Relaxed structures: Fm-3m LaP(100) on Fm-3m GeTe(100)

1 cell of LaP(100) on 1 of GeTe(100), with [01-1] along [011]; the film is strained by −1.7% and −1.7% in the plane and +0.7% along its normal. The learned potential PET-MAD placed the film on the substrate, for up to three pairs of terminations. DFT then relaxed up to 6 Å on each side of the interface, with the rest of the substrate held and the rest of the film rigid, and the same atoms of each slab alone.

The interface (8 Ge, 8 La, 8 P and 8 Te atoms), relaxed in r2SCAN+rVV10:
32
Lattice="4.2036 0 0 0 4.2036 0 0 0 60.48" pbc="T T F"
Te 0.001 4.084 7.724
Ge 2.103 2.269 7.896
Ge 4.2 0.091 10.558
Te 2.103 2.001 10.678
Te 0 0 13.7
Ge 2.102 2.102 13.7
Ge 0 0 16.673
Te 2.102 2.102 16.673
Te 0 0 19.645
Ge 2.102 2.102 19.645
Ge 0 0 22.617
Te 2.102 2.102 22.617
Te 0.006 0.003 25.5
Ge 2.11 2.274 25.479
Te 2.098 2.141 28.541
Ge 4.18 0.119 29.115
P 4.181 0.103 31.617
La 2.081 2.195 31.687
La 4.181 0.107 34.725
P 2.079 2.209 34.662
P 4.181 0.107 37.726
La 2.079 2.209 37.726
La 4.181 0.107 40.772
P 2.079 2.209 40.772
P 4.181 0.107 43.818
La 2.079 2.209 43.818
La 4.181 0.107 46.864
P 2.079 2.209 46.864
P 4.176 0.113 49.888
La 2.08 2.216 49.857
La 4.183 0.119 52.817
P 2.078 2.219 52.866

The strained slab of Fm-3m LaP(100) alone (8 La and 8 P atoms), relaxed in r2SCAN+rVV10:
16
Lattice="4.2036 0 0 0 4.2036 0 0 0 34.56" pbc="T T F"
P 4.181 0.099 6.684
La 2.08 2.2 6.694
La 4.182 0.096 9.671
P 2.08 2.198 9.665
P 4.182 0.092 12.711
La 2.08 2.194 12.711
La 4.182 0.092 15.757
P 2.08 2.194 15.757
P 4.182 0.092 18.803
La 2.08 2.194 18.803
La 4.182 0.092 21.849
P 2.08 2.194 21.849
La 2.082 2.201 24.842
P 4.178 0.098 24.873
La 4.184 0.104 27.802
P 2.08 2.204 27.852
